Relaxed structures: P4/mmm TlAlF4(001) on Cmcm MgTi2O5(110)

4 cells of TlAlF4(001) on 1 of MgTi2O5(110), with [110] along [1-10]; the film is strained by +1.5% and −2.7% in the plane and +0.8% along its normal. The learned potential PET-MAD placed the film on the substrate, for up to three pairs of terminations. DFT then relaxed up to 6 Å on each side of the interface, with the rest of the substrate held and the rest of the film rigid, and the same atoms of each slab alone.

The interface (12 Al, 48 F, 12 Mg, 60 O, 24 Ti and 12 Tl atoms), relaxed in r2SCAN+rVV10:
168
Lattice="5.1989 0 0 0 9.9689 0 0 0 53.76" pbc="T T F"
O 4.044 5.537 7.415
O 4.047 9.415 7.415
O 4.894 2.494 7.634
Mg 4.967 7.478 7.815
Ti 0.211 0.69 8.092
Ti 0.207 4.295 8.092
O 1.189 6.104 8.069
O 1.191 8.848 8.071
O 1.949 1.106 8.612
O 1.949 3.879 8.613
Ti 2.766 5.635 8.796
Ti 2.769 9.317 8.798
Mg 3.236 2.493 9.149
O 3.503 7.477 9.192
O 4.423 0.698 9.601
O 4.423 4.286 9.602
O 2.526 5.578 10.826
O 2.528 9.375 10.826
O 3.365 2.493 11.191
Mg 3.559 7.476 11.219
Ti 4.138 0.663 11.527
Ti 4.139 4.322 11.528
O 4.936 6.112 11.766
O 4.938 8.839 11.768
O 0.565 1.126 12.16
O 0.565 3.857 12.163
Ti 1.365 5.651 12.397
Ti 1.365 9.302 12.397
Mg 1.938 2.492 12.617
O 2.133 7.477 12.692
O 3 0.623 13.025
O 3 4.362 13.025
O 1.176 5.607 14.323
O 1.176 9.346 14.323
O 2.043 2.492 14.656
Mg 2.237 7.477 14.731
Ti 2.811 0.666 14.952
Ti 2.811 4.318 14.952
O 3.592 6.117 15.252
O 3.592 8.836 15.252
O 4.443 1.132 15.58
O 4.443 3.852 15.58
Ti 0.025 5.651 15.88
Ti 0.025 9.302 15.88
Mg 0.599 2.492 16.1
O 0.794 7.477 16.175
O 1.66 0.623 16.509
O 1.66 4.362 16.509
O 5.036 5.607 17.806
O 5.036 9.346 17.806
O 0.704 2.492 18.14
Mg 0.898 7.477 18.214
Ti 1.472 0.666 18.435
Ti 1.472 4.318 18.435
O 2.253 6.117 18.735
O 2.253 8.836 18.735
O 3.104 1.132 19.063
O 3.104 3.852 19.063
Ti 3.885 5.651 19.363
Ti 3.885 9.302 19.363
Mg 4.459 2.492 19.583
O 4.653 7.477 19.658
O 0.321 0.623 19.991
O 0.321 4.362 19.991
O 3.697 5.607 21.289
O 3.697 9.346 21.289
O 4.563 2.492 21.623
Mg 4.758 7.477 21.697
Ti 0.113 0.684 21.951
Ti 0.112 4.301 21.951
O 0.922 6.109 22.177
O 0.922 8.845 22.178
O 1.751 1.137 22.57
O 1.751 3.849 22.569
Ti 2.542 5.639 22.785
Ti 2.544 9.313 22.787
Mg 3.127 2.493 23.145
O 3.307 7.478 23.119
O 4.176 0.627 23.504
O 4.175 4.356 23.502
O 2.299 5.646 24.714
O 2.299 9.309 24.72
Mg 3.47 7.479 25.125
O 3.209 2.493 25.203
Ti 3.957 0.65 25.523
Ti 3.956 4.338 25.522
O 4.779 6.095 25.672
O 4.777 8.861 25.689
Ti 1.315 5.661 26.231
Ti 1.318 9.296 26.24
O 0.354 1.122 26.259
O 0.35 3.869 26.265
O 1.866 7.476 26.598
Mg 1.78 2.501 26.736
O 2.714 0.505 26.93
O 2.714 4.487 26.922
Tl 4.124 7.476 28.49
Tl 4.358 2.469 28.615
F 1.722 2.579 29.185
F 4.702 5.059 29.347
F 1.669 7.634 29.438
F 4.736 9.863 29.367
F 2.985 1.075 30.817
F 3.371 3.563 30.93
Al 1.872 2.514 31.015
F 2.972 6.063 30.964
Al 4.489 0.012 31.099
F 0.357 1.504 31.102
Al 4.484 5.028 31.086
F 3.396 8.528 31.088
F 0.787 3.96 31.205
Al 1.853 7.512 31.164
F 0.338 6.494 31.296
F 0.791 8.98 31.438
F 4.271 0.15 32.84
F 2.03 2.415 32.77
F 4.316 4.951 32.838
F 2.054 7.407 32.916
Tl 1.874 -0.001 34.237
Tl 4.474 2.491 34.237
Tl 1.874 4.984 34.237
Tl 4.474 7.476 34.237
F 4.472 0 35.614
F 1.872 2.492 35.614
F 4.472 4.984 35.614
F 1.872 7.476 35.614
Al 4.471 0 37.392
F 0.572 1.246 37.392
F 3.171 1.246 37.391
Al 1.872 2.492 37.392
F 0.572 3.738 37.391
F 3.171 3.739 37.392
Al 4.471 4.984 37.392
F 0.572 6.231 37.392
F 3.171 6.23 37.391
Al 1.872 7.477 37.392
F 0.572 8.722 37.391
F 3.171 8.723 37.392
F 4.472 0 39.17
F 1.873 2.492 39.17
F 4.472 4.985 39.17
F 1.873 7.477 39.17
Tl 1.874 -0.001 40.546
Tl 4.474 2.491 40.546
Tl 1.874 4.984 40.546
Tl 4.474 7.476 40.546
F 1.885 2.508 41.917
F 4.465 4.972 41.93
F 1.885 7.493 41.917
F 4.465 9.956 41.93
Al 4.472 0.004 43.701
F 2.925 1 43.688
F 0.345 1.484 43.654
Al 1.874 2.495 43.683
F 3.4 3.508 43.695
F 0.821 3.99 43.698
Al 4.472 4.988 43.701
F 2.925 5.984 43.688
F 0.345 6.468 43.654
Al 1.874 7.479 43.683
F 3.4 8.492 43.695
F 0.821 8.974 43.698
F 4.481 0.021 45.464
F 1.859 2.481 45.453
F 4.481 5.005 45.464
F 1.859 7.465 45.453
Tl 1.871 -0.001 46.379
Tl 1.871 4.984 46.379

The strained slab of P4/mmm TlAlF4(001) alone (12 Al, 48 F and 12 Tl atoms), relaxed in r2SCAN+rVV10:
72
Lattice="5.1989 0 0 0 9.9689 0 0 0 32" pbc="T T F"
Tl 4.469 2.469 7.053
Tl 4.47 7.451 7.055
F 1.9 2.581 7.933
F 4.398 4.926 7.946
F 1.902 7.564 7.937
F 4.395 9.912 7.944
F 0.784 1.025 9.617
F 0.785 6.007 9.616
Al 4.462 0.004 9.707
F 3.415 1.505 9.676
Al 1.864 2.5 9.689
F 0.316 3.495 9.714
Al 4.462 4.988 9.709
F 3.413 6.487 9.68
Al 1.863 7.484 9.693
F 0.313 8.478 9.716
F 2.933 3.98 9.823
F 2.934 8.962 9.819
F 4.528 0.064 11.471
F 1.828 2.427 11.456
F 4.524 5.048 11.473
F 1.829 7.406 11.461
Tl 1.877 0 12.845
Tl 4.477 2.492 12.845
Tl 1.877 4.984 12.845
Tl 4.477 7.476 12.845
F 4.474 0 14.222
F 1.875 2.493 14.222
F 4.474 4.985 14.222
F 1.875 7.477 14.222
Al 4.474 0.001 16
F 0.574 1.247 16
F 3.174 1.246 15.999
Al 1.874 2.493 16
F 0.575 3.739 15.999
F 3.174 3.739 16
Al 4.474 4.985 16
F 0.574 6.232 16
F 3.174 6.231 15.999
Al 1.874 7.477 16
F 0.575 8.723 15.999
F 3.174 8.724 16
F 4.475 0.001 17.778
F 1.875 2.493 17.778
F 4.475 4.985 17.778
F 1.875 7.478 17.778
Tl 1.877 0 19.154
Tl 4.477 2.492 19.154
Tl 1.877 4.984 19.154
Tl 4.477 7.476 19.154
F 1.887 2.509 20.525
F 4.468 4.972 20.538
F 1.887 7.493 20.525
F 4.468 9.957 20.538
Al 4.475 0.004 22.309
F 2.928 1 22.297
F 0.348 1.484 22.262
Al 1.876 2.495 22.291
F 3.403 3.509 22.303
F 0.824 3.99 22.306
Al 4.475 4.989 22.309
F 2.928 5.985 22.297
F 0.348 6.469 22.262
Al 1.876 7.48 22.291
F 3.403 8.493 22.303
F 0.824 8.975 22.306
F 4.484 0.022 24.072
F 1.862 2.482 24.061
F 4.484 5.006 24.072
F 1.862 7.466 24.061
Tl 1.874 0 24.987
Tl 1.874 4.984 24.987
